Relaxed structures from a DFT study of the gas-phase reaction MoH2Cp2 + cyclo[OSiH2OSiH2] → MoH(OSiH2OSiH3)Cp2; second reactant: a molecular model of a siloxane ring of two Si, surface modeled: silica

They can include metastable forms and fragments. Learned potentials proposed many of the starting structures.

A free molecule (10 C, 16 H, 1 Mo, 2 O and 2 Si atoms, singlet), relaxed in ωB97X-D3(BJ):
31
pbc="F F F"
Mo 0.225 -0.433 -0.548
C 0.003 1.129 -2.134
H 0.73 1.921 -2.301
C -0.021 -0.163 -2.747
H 0.692 -0.531 -3.481
C -1.199 -0.864 -2.306
H -1.516 -1.862 -2.601
C -1.903 0.02 -1.459
H -2.792 -0.237 -0.886
C -1.177 1.227 -1.327
H -1.473 2.082 -0.725
C 2.127 -1.31 -1.302
H 2.373 -1.398 -2.356
C 1.522 -2.341 -0.498
H 1.179 -3.318 -0.834
C 1.505 -1.863 0.829
H 1.038 -2.369 1.671
C 2.04 -0.553 0.868
H 2.14 0.065 1.758
C 2.443 -0.196 -0.462
H 2.961 0.717 -0.749
H 0.236 0.861 0.49
O -1.131 -1.158 0.841
Si -1.416 -0.466 2.253
H -0.199 -0.458 3.128
H -2.513 -1.188 2.948
O -1.911 1.114 2.165
Si -1.161 2.545 2.389
H -1.199 3.35 1.138
H -1.862 3.317 3.448
H 0.259 2.361 2.792
